Relaxed structures: Pnma BaI2(101) on R-3c Al2O3(01-12)

1 cell of BaI2(101) on 3 of Al2O3(01-12), with [010] along [01-1-1]; the film is strained by +2.4% and −3.2% in the plane and +0.7% along its normal. The learned potential PET-MAD placed the film on the substrate, for up to three pairs of terminations. DFT then relaxed up to 6 Å on each side of the interface, with the rest of the substrate held and the rest of the film rigid, and the same atoms of each slab alone.

The interface (60 Al, 12 Ba, 24 I and 90 O atoms), relaxed in r2SCAN+rVV10:
186
Lattice="0 5.1145 0 -14.2472 0 0 0 0 51.2" pbc="T T F"
O -11.106 1.017 6.721
O -6.357 1.017 6.721
O -1.608 1.017 6.721
O -10.264 3.575 6.722
O -5.515 3.575 6.722
O -0.766 3.575 6.722
Al -9.633 0.123 7.129
Al -4.884 0.123 7.129
Al -0.135 0.123 7.129
Al -11.737 2.68 7.13
Al -6.988 2.68 7.13
Al -2.239 2.68 7.13
O -13.317 1.597 7.635
O -8.568 1.597 7.635
O -3.819 1.597 7.635
O -12.803 4.154 7.636
O -8.053 4.154 7.636
O -3.304 4.154 7.636
Al -11.89 0.474 8.41
Al -7.141 0.474 8.41
Al -2.392 0.474 8.41
Al -14.229 3.032 8.411
Al -9.48 3.032 8.411
Al -4.731 3.032 8.411
O -11.137 2.291 8.86
O -6.388 2.291 8.86
O -1.639 2.291 8.86
O -10.233 4.849 8.861
O -5.484 4.849 8.861
O -0.735 4.849 8.861
O -12.609 0.562 10.136
O -7.86 0.562 10.136
O -3.111 0.562 10.136
O -13.511 3.118 10.137
O -8.762 3.118 10.137
O -4.013 3.118 10.137
Al -11.872 2.348 10.523
Al -7.122 2.348 10.523
Al -2.373 2.348 10.523
Al -9.499 4.905 10.524
Al -4.75 4.905 10.524
Al -0.001 4.905 10.524
O -10.418 1.233 11.23
O -5.669 1.233 11.23
O -0.92 1.233 11.23
O -10.953 3.791 11.23
O -6.203 3.791 11.23
O -1.454 3.791 11.23
Al -11.873 0.119 11.938
Al -7.124 0.119 11.938
Al -2.374 0.119 11.938
Al -9.498 2.676 11.938
Al -4.749 2.676 11.938
Al 0 2.676 11.938
O -12.6 1.909 12.294
O -7.851 1.909 12.294
O -3.102 1.909 12.294
O -13.52 4.466 12.294
O -8.771 4.466 12.294
O -4.022 4.466 12.294
O -11.145 0.206 13.639
O -6.396 0.206 13.639
O -1.647 0.206 13.639
O -10.225 2.763 13.639
O -5.476 2.763 13.639
O -0.727 2.763 13.639
Al -11.873 1.996 13.994
Al -7.124 1.996 13.994
Al -2.374 1.996 13.994
Al -9.498 4.553 13.994
Al -4.749 4.553 13.994
Al 0 4.553 13.994
O -13.327 0.881 14.702
O -8.578 0.881 14.702
O -3.829 0.881 14.702
O -12.793 3.438 14.702
O -8.044 3.438 14.702
O -3.295 3.438 14.702
Al -9.498 2.323 15.41
Al -4.749 2.323 15.41
Al 0 2.323 15.41
Al -11.873 4.881 15.41
Al -7.124 4.881 15.41
Al -2.374 4.881 15.41
O -11.145 1.556 15.766
O -6.396 1.556 15.766
O -1.647 1.556 15.766
O -10.225 4.114 15.766
O -5.476 4.114 15.766
O -0.727 4.114 15.766
O -13.52 2.411 17.111
O -8.771 2.411 17.111
O -4.022 2.411 17.111
O -12.6 4.968 17.111
O -7.851 4.968 17.111
O -3.102 4.968 17.111
Al -11.873 1.643 17.466
Al -7.124 1.643 17.466
Al -2.374 1.643 17.466
Al -9.498 4.201 17.466
Al -4.749 4.201 17.466
Al 0 4.201 17.466
O -10.414 0.527 18.155
O -5.668 0.526 18.166
O -0.925 0.532 18.161
O -10.949 3.086 18.16
O -6.201 3.081 18.167
O -1.46 3.084 18.157
Al -14.241 1.97 18.889
Al -9.509 1.964 18.88
Al -4.749 1.966 18.877
Al -11.879 4.528 18.877
Al -7.131 4.522 18.858
Al -2.366 4.526 18.868
O -12.598 1.205 19.259
O -7.852 1.192 19.253
O -3.116 1.202 19.275
O -13.52 3.76 19.255
O -8.758 3.753 19.264
O -4.017 3.752 19.259
O -11.144 4.579 20.53
O -6.368 4.582 20.53
O -1.651 4.579 20.527
O -10.214 2.016 20.552
O -5.499 2.032 20.573
O -0.72 2.036 20.558
Al -11.884 1.291 21.001
Al -7.161 1.277 20.963
Al -2.349 1.301 20.984
Al -14.226 3.828 20.998
Al -9.525 3.816 20.976
Al -4.717 3.841 20.964
O -8.54 0.146 21.737
O -13.319 0.164 21.737
O -12.8 2.738 21.75
O -8.041 2.696 21.725
O -3.844 0.145 21.762
O -3.342 2.729 21.754
Al -7.051 4.162 22.17
Al -2.247 4.215 22.246
Al -4.856 1.627 22.284
Al -11.754 4.206 22.285
Al -9.613 1.644 22.379
Al -0.105 1.64 22.406
O -1.652 0.766 22.645
O -11.1 0.747 22.661
O -6.309 0.67 22.741
O -10.257 3.327 22.657
O -0.796 3.337 22.679
O -5.574 3.289 22.762
I -13.437 1.492 24.954
I -8.268 1.79 25.203
Ba -5.806 4.433 25.156
I -3.462 1.836 25.599
I -11.142 4.153 26.607
Ba -0.414 4.058 26.726
Ba -9.925 1.606 28.438
I -6.931 4.203 28.524
I -13.819 1.576 29.141
I -2.837 4.184 29.263
Ba -4.946 1.625 30.2
I -11.003 4.173 30.569
I -8.141 1.618 31.559
Ba -14.204 4.164 31.927
I -2.214 1.614 32.538
I -5.421 4.183 33.16
I -12.237 1.616 33.538
Ba -9.163 4.176 33.633
Ba -4.159 1.618 35.382
I -1.092 4.179 35.475
I -7.903 1.614 35.856
I -11.11 4.176 36.476
Ba -13.368 1.625 37.086
I -5.178 4.173 37.455
I -2.316 1.618 38.445
Ba -8.379 4.164 38.813
I -10.552 1.611 39.562
I -13.806 4.175 39.896
I -6.165 1.609 40.316
Ba -3.212 4.175 40.62
Ba -12.88 1.616 42.305
I -9.284 4.163 42.535
I -2.079 1.619 42.617
Ba -7.197 1.605 43.447
I -5.082 4.163 44.013
I -12.975 4.176 44.468

The strained slab of Pnma BaI2(101) alone (12 Ba and 24 I atoms), relaxed in r2SCAN+rVV10:
36
Lattice="0 5.1145 0 -14.2472 0 0 0 0 33.6" pbc="T T F"
I -0.634 1.608 6.857
I -8.259 1.593 7.332
Ba -6.111 4.15 7.791
I -11.322 4.154 8.701
I -4.135 1.594 8.92
Ba -0.497 4.164 9.042
Ba -10.114 1.596 10.696
I -7.187 4.154 10.953
I -13.801 1.6 11.407
I -2.785 4.157 11.786
Ba -4.985 1.604 12.509
I -11.043 4.152 12.878
I -8.181 1.597 13.868
Ba -14.243 4.143 14.236
I -2.254 1.593 14.847
I -5.46 4.162 15.469
I -12.277 1.595 15.847
Ba -9.202 4.154 15.942
Ba -4.199 1.597 17.691
I -1.132 4.158 17.784
I -7.943 1.593 18.165
I -11.15 4.154 18.785
Ba -13.407 1.604 19.395
I -5.218 4.152 19.764
I -2.356 1.597 20.754
Ba -8.418 4.143 21.122
I -10.592 1.59 21.871
I -13.845 4.154 22.204
I -6.205 1.588 22.625
Ba -3.251 4.154 22.929
Ba -12.92 1.595 24.614
I -9.324 4.142 24.844
I -2.119 1.598 24.926
Ba -7.237 1.584 25.756
I -5.121 4.142 26.322
I -13.014 4.155 26.776

The interface (60 Al, 12 Ba, 24 I and 90 O atoms), relaxed in r2SCAN+rVV10:
186
Lattice="0 5.1145 0 -14.2472 0 0 0 0 53.76" pbc="T T F"
O -11.106 1.017 7.047
O -6.357 1.017 7.047
O -1.608 1.017 7.047
O -10.264 3.575 7.049
O -5.515 3.575 7.049
O -0.766 3.575 7.049
Al -9.633 0.123 7.456
Al -4.884 0.123 7.456
Al -0.135 0.123 7.456
Al -11.737 2.68 7.456
Al -6.988 2.68 7.456
Al -2.239 2.68 7.456
O -13.317 1.597 7.962
O -8.568 1.597 7.962
O -3.819 1.597 7.962
O -12.803 4.154 7.962
O -8.053 4.154 7.962
O -3.304 4.154 7.962
Al -11.89 0.474 8.737
Al -7.141 0.474 8.737
Al -2.392 0.474 8.737
Al -14.229 3.032 8.738
Al -9.48 3.032 8.738
Al -4.731 3.032 8.738
O -11.137 2.291 9.186
O -6.388 2.291 9.186
O -1.639 2.291 9.186
O -10.233 4.849 9.187
O -5.484 4.849 9.187
O -0.735 4.849 9.187
O -12.609 0.562 10.463
O -7.86 0.562 10.463
O -3.111 0.562 10.463
O -13.511 3.118 10.463
O -8.762 3.118 10.463
O -4.013 3.118 10.463
Al -11.872 2.348 10.849
Al -7.122 2.348 10.849
Al -2.373 2.348 10.849
Al -9.499 4.905 10.85
Al -4.75 4.905 10.85
Al -0.001 4.905 10.85
O -10.418 1.233 11.557
O -5.669 1.233 11.557
O -0.92 1.233 11.557
O -10.953 3.791 11.557
O -6.203 3.791 11.557
O -1.454 3.791 11.557
Al -11.873 0.119 12.265
Al -7.124 0.119 12.265
Al -2.374 0.119 12.265
Al -9.498 2.676 12.265
Al -4.749 2.676 12.265
Al 0 2.676 12.265
O -12.6 1.909 12.62
O -7.851 1.909 12.62
O -3.102 1.909 12.62
O -13.52 4.466 12.62
O -8.771 4.466 12.62
O -4.022 4.466 12.62
O -11.145 0.206 13.965
O -6.396 0.206 13.965
O -1.647 0.206 13.965
O -10.225 2.763 13.965
O -5.476 2.763 13.965
O -0.727 2.763 13.965
Al -11.873 1.996 14.321
Al -7.124 1.996 14.321
Al -2.374 1.996 14.321
Al -9.498 4.553 14.321
Al -4.749 4.553 14.321
Al 0 4.553 14.321
O -13.327 0.881 15.029
O -8.578 0.881 15.029
O -3.829 0.881 15.029
O -12.793 3.438 15.029
O -8.044 3.438 15.029
O -3.295 3.438 15.029
Al -9.498 2.323 15.737
Al -4.749 2.323 15.737
Al 0 2.323 15.737
Al -11.873 4.881 15.737
Al -7.124 4.881 15.737
Al -2.374 4.881 15.737
O -11.145 1.556 16.092
O -6.396 1.556 16.092
O -1.647 1.556 16.092
O -10.225 4.114 16.092
O -5.476 4.114 16.092
O -0.727 4.114 16.092
O -13.52 2.411 17.437
O -8.771 2.411 17.437
O -4.022 2.411 17.437
O -12.6 4.968 17.437
O -7.851 4.968 17.437
O -3.102 4.968 17.437
Al -11.873 1.643 17.792
Al -7.124 1.643 17.792
Al -2.374 1.643 17.792
Al -9.498 4.201 17.792
Al -4.749 4.201 17.792
Al 0 4.201 17.792
O -10.425 0.525 18.492
O -5.668 0.528 18.479
O -0.919 0.524 18.497
O -10.96 3.086 18.487
O -6.203 3.086 18.48
O -1.452 3.087 18.495
Al -9.492 1.969 19.182
Al -4.749 1.968 19.191
Al -0.002 1.97 19.193
Al -11.871 4.522 19.214
Al -7.124 4.522 19.202
Al -2.376 4.527 19.22
O -12.614 1.193 19.592
O -7.859 1.202 19.576
O -3.102 1.198 19.582
O -13.518 3.754 19.599
O -8.779 3.758 19.576
O -4.013 3.759 19.595
O -10.255 2.027 20.836
O -5.468 2.016 20.844
O -0.757 2.03 20.861
O -11.148 4.588 20.913
O -6.411 4.583 20.863
O -1.642 4.601 20.922
Al -11.881 1.267 21.302
Al -7.104 1.254 21.294
Al -2.419 1.278 21.305
Al -9.481 3.847 21.299
Al -14.244 3.854 21.317
Al -4.777 3.852 21.311
O -8.577 0.154 22.037
O -8.066 2.704 22.034
O -13.304 0.167 22.064
O -3.803 0.179 22.062
O -12.814 2.703 22.065
O -3.299 2.707 22.092
Al -9.566 1.629 22.481
Al -0.096 1.631 22.511
Al -4.884 1.65 22.595
Al -11.761 4.186 22.715
Al -7.043 4.199 22.742
Al -2.307 4.195 22.709
O -5.529 3.305 22.948
O -6.357 0.768 22.97
O -10.263 3.254 23.022
O -11.04 0.775 23.062
O -1.548 0.761 23.098
O -0.788 3.264 23.054
I -12.809 4.232 25.304
I -3.721 4.345 25.299
I -8.023 4.24 25.454
Ba -1.358 1.795 25.636
Ba -10.439 1.728 25.683
I -1.213 4.346 28.045
I -12.41 1.753 28.524
I -6.591 1.76 29.152
Ba -4.369 4.319 29.395
I -9.766 4.323 30.624
I -2.267 1.765 30.76
Ba -13.44 4.325 30.854
Ba -8.437 1.767 32.603
I -5.369 4.328 32.697
I -12.181 1.764 33.077
I -1.141 4.325 33.698
Ba -3.398 1.774 34.308
I -9.456 4.322 34.677
I -6.594 1.767 35.667
Ba -12.656 4.313 36.035
I -0.667 1.764 36.645
I -3.873 4.332 37.268
I -10.689 1.765 37.646
Ba -7.615 4.325 37.74
Ba -2.612 1.767 39.49
I -13.791 4.328 39.583
I -6.355 1.764 39.964
I -9.612 4.322 40.553
Ba -11.832 1.769 41.077
I -3.65 4.323 41.534
I -0.613 1.771 42.729
Ba -6.976 4.315 42.829
I -9.328 1.757 43.665
I -5.131 1.763 44.476
Ba -2.287 4.332 44.799
I -1.557 1.779 46.86

The strained slab of Pnma BaI2(101) alone (12 Ba and 24 I atoms), relaxed in r2SCAN+rVV10:
36
Lattice="0 5.1145 0 -14.2472 0 0 0 0 38.4" pbc="T T F"
I -0.58 4.303 7.547
Ba -14.056 1.746 9.574
I -11.244 4.31 9.904
I -7.036 4.307 10.676
Ba -9.354 1.752 11.523
I -1.501 4.306 11.639
I -12.692 1.75 12.841
Ba -4.554 4.309 13.253
I -6.75 1.752 13.813
I -9.959 4.307 14.42
I -2.599 1.748 14.773
Ba -13.772 4.307 14.868
Ba -8.768 1.75 16.617
I -5.701 4.311 16.71
I -12.512 1.746 17.091
I -1.472 4.307 17.711
Ba -3.729 1.756 18.321
I -9.787 4.304 18.69
I -6.925 1.749 19.68
Ba -12.987 4.296 20.048
I -0.998 1.746 20.659
I -4.205 4.314 21.281
I -11.021 1.748 21.659
Ba -7.946 4.307 21.754
Ba -2.943 1.75 23.503
I -14.123 4.311 23.596
I -6.687 1.746 23.977
I -9.944 4.305 24.566
Ba -12.164 1.751 25.091
I -3.982 4.305 25.547
I -0.945 1.753 26.742
Ba -7.308 4.297 26.842
I -9.66 1.739 27.679
I -5.463 1.745 28.489
Ba -2.619 4.314 28.813
I -1.888 1.762 30.874

The interface (60 Al, 12 Ba, 24 I and 90 O atoms), relaxed in r2SCAN+rVV10:
186
Lattice="0 5.1145 0 -14.2472 0 0 0 0 51.84" pbc="T T F"
O -11.106 1.017 6.513
O -6.357 1.017 6.513
O -1.608 1.017 6.513
O -10.264 3.575 6.514
O -5.515 3.575 6.514
O -0.766 3.575 6.514
Al -9.633 0.123 6.921
Al -4.884 0.123 6.921
Al -0.135 0.123 6.921
Al -11.737 2.68 6.921
Al -6.988 2.68 6.921
Al -2.239 2.68 6.921
O -13.317 1.597 7.427
O -8.568 1.597 7.427
O -3.819 1.597 7.427
O -12.803 4.154 7.427
O -8.053 4.154 7.427
O -3.304 4.154 7.427
Al -11.89 0.474 8.202
Al -7.141 0.474 8.202
Al -2.392 0.474 8.202
Al -14.229 3.032 8.203
Al -9.48 3.032 8.203
Al -4.731 3.032 8.203
O -11.137 2.291 8.652
O -6.388 2.291 8.652
O -1.639 2.291 8.652
O -10.233 4.849 8.652
O -5.484 4.849 8.652
O -0.735 4.849 8.652
O -12.609 0.562 9.928
O -7.86 0.562 9.928
O -3.111 0.562 9.928
O -13.511 3.118 9.929
O -8.762 3.118 9.929
O -4.013 3.118 9.929
Al -11.872 2.348 10.314
Al -7.122 2.348 10.314
Al -2.373 2.348 10.314
Al -9.499 4.905 10.315
Al -4.75 4.905 10.315
Al -0.001 4.905 10.315
O -10.418 1.233 11.022
O -5.669 1.233 11.022
O -0.92 1.233 11.022
O -10.953 3.791 11.022
O -6.203 3.791 11.022
O -1.454 3.791 11.022
Al -11.873 0.119 11.73
Al -7.124 0.119 11.73
Al -2.374 0.119 11.73
Al -9.498 2.676 11.73
Al -4.749 2.676 11.73
Al 0 2.676 11.73
O -12.6 1.909 12.085
O -7.851 1.909 12.085
O -3.102 1.909 12.085
O -13.52 4.466 12.085
O -8.771 4.466 12.085
O -4.022 4.466 12.085
O -11.145 0.206 13.431
O -6.396 0.206 13.431
O -1.647 0.206 13.431
O -10.225 2.763 13.431
O -5.476 2.763 13.431
O -0.727 2.763 13.431
Al -11.873 1.996 13.786
Al -7.124 1.996 13.786
Al -2.374 1.996 13.786
Al -9.498 4.553 13.786
Al -4.749 4.553 13.786
Al 0 4.553 13.786
O -13.327 0.881 14.494
O -8.578 0.881 14.494
O -3.829 0.881 14.494
O -12.793 3.438 14.494
O -8.044 3.438 14.494
O -3.295 3.438 14.494
Al -9.498 2.323 15.202
Al -4.749 2.323 15.202
Al 0 2.323 15.202
Al -11.873 4.881 15.202
Al -7.124 4.881 15.202
Al -2.374 4.881 15.202
O -11.145 1.556 15.557
O -6.396 1.556 15.557
O -1.647 1.556 15.557
O -10.225 4.114 15.557
O -5.476 4.114 15.557
O -0.727 4.114 15.557
O -13.52 2.411 16.903
O -8.771 2.411 16.903
O -4.022 2.411 16.903
O -12.6 4.968 16.903
O -7.851 4.968 16.903
O -3.102 4.968 16.903
Al -11.873 1.643 17.258
Al -7.124 1.643 17.258
Al -2.374 1.643 17.258
Al -9.498 4.201 17.258
Al -4.749 4.201 17.258
Al 0 4.201 17.258
O -10.414 0.527 17.948
O -1.458 3.085 17.947
O -5.67 0.526 17.957
O -0.924 0.528 17.953
O -10.949 3.085 17.954
O -6.202 3.081 17.958
Al -14.244 1.969 18.661
Al -9.502 1.964 18.672
Al -4.752 1.966 18.672
Al -11.875 4.528 18.664
Al -7.125 4.524 18.656
Al -2.369 4.524 18.672
O -12.598 1.205 19.049
O -13.52 3.764 19.046
O -7.853 1.193 19.051
O -3.121 1.195 19.063
O -4.017 3.75 19.051
O -8.755 3.751 19.059
O -0.739 2.025 20.311
O -11.138 4.581 20.322
O -6.356 4.583 20.325
O -1.667 4.577 20.349
O -10.204 2.017 20.35
O -5.507 2.035 20.364
Al -11.856 1.287 20.775
Al -7.17 1.289 20.768
Al -2.382 1.271 20.787
Al -9.512 3.813 20.778
Al -4.69 3.842 20.768
Al -14.245 3.855 20.766
O -13.314 0.169 21.521
O -8.551 0.151 21.527
O -12.784 2.722 21.517
O -8.05 2.709 21.544
O -3.341 2.717 21.535
O -3.833 0.161 21.563
Al -0.103 1.65 22.024
Al -7.028 4.181 21.962
Al -4.878 1.622 22.068
Al -11.755 4.201 22.06
Al -9.622 1.636 22.197
Al -2.235 4.202 22.17
O -0.713 3.317 22.432
O -11.129 0.749 22.46
O -6.339 0.69 22.532
O -1.586 0.783 22.454
O -10.267 3.327 22.461
O -5.594 3.275 22.577
I -2.96 3.641 24.734
I -8.751 1.43 25.062
Ba -6.29 3.988 25.167
I -11.956 4.016 26.414
I -4.844 1.362 27.048
Ba -0.985 4.146 27.25
Ba -10.465 1.453 28.446
I -7.806 3.987 28.602
I -0.069 1.544 29.292
I -3.32 4.011 29.741
Ba -5.586 1.466 30.36
I -11.644 4.014 30.729
I -8.782 1.459 31.72
Ba -0.597 4.006 32.087
I -2.855 1.456 32.698
I -6.061 4.024 33.32
I -12.877 1.458 33.698
Ba -9.803 4.017 33.793
Ba -4.8 1.46 35.542
I -1.732 4.021 35.636
I -8.544 1.456 36.016
I -11.751 4.017 36.636
Ba -14.008 1.466 37.246
I -5.819 4.014 37.615
I -2.957 1.459 38.606
Ba -9.019 4.006 38.973
I -11.263 1.453 39.498
I -0.166 4.014 40.255
I -6.991 1.451 40.615
Ba -3.959 4.016 40.869
Ba -13.159 1.456 42.35
I -10.298 4.008 42.323
I -2.47 1.461 42.82
Ba -8.414 1.446 43.792
I -6.093 4.006 43.968
I -11.504 1.457 45.312

The strained slab of Pnma BaI2(101) alone (12 Ba and 24 I atoms), relaxed in r2SCAN+rVV10:
36
Lattice="0 5.1145 0 -14.2472 0 0 0 0 34.56" pbc="T T F"
I -3.086 3.97 6.648
I -8.486 1.41 7.971
Ba -6.181 3.967 8.123
I -12.142 3.959 9.134
I -4.31 1.409 9.63
Ba -1.439 3.965 9.589
Ba -10.648 1.4 11.076
I -7.626 3.962 11.334
I -0.203 1.405 11.709
I -3.358 3.962 12.44
Ba -5.596 1.408 12.975
I -11.653 3.956 13.343
I -8.791 1.401 14.334
Ba -0.606 3.947 14.701
I -2.864 1.398 15.312
I -6.071 3.966 15.934
I -12.887 1.399 16.312
Ba -9.813 3.959 16.407
Ba -4.809 1.401 18.156
I -1.742 3.962 18.25
I -8.553 1.398 18.63
I -11.76 3.959 19.25
Ba -14.018 1.408 19.861
I -5.828 3.956 20.229
I -2.966 1.401 21.22
Ba -9.028 3.947 21.588
I -11.272 1.394 22.112
I -0.175 3.956 22.869
I -7.001 1.392 23.229
Ba -3.969 3.958 23.483
I -10.307 3.949 24.937
Ba -13.169 1.398 24.964
I -2.479 1.403 25.434
Ba -8.423 1.388 26.406
I -6.102 3.948 26.582
I -11.513 1.399 27.926
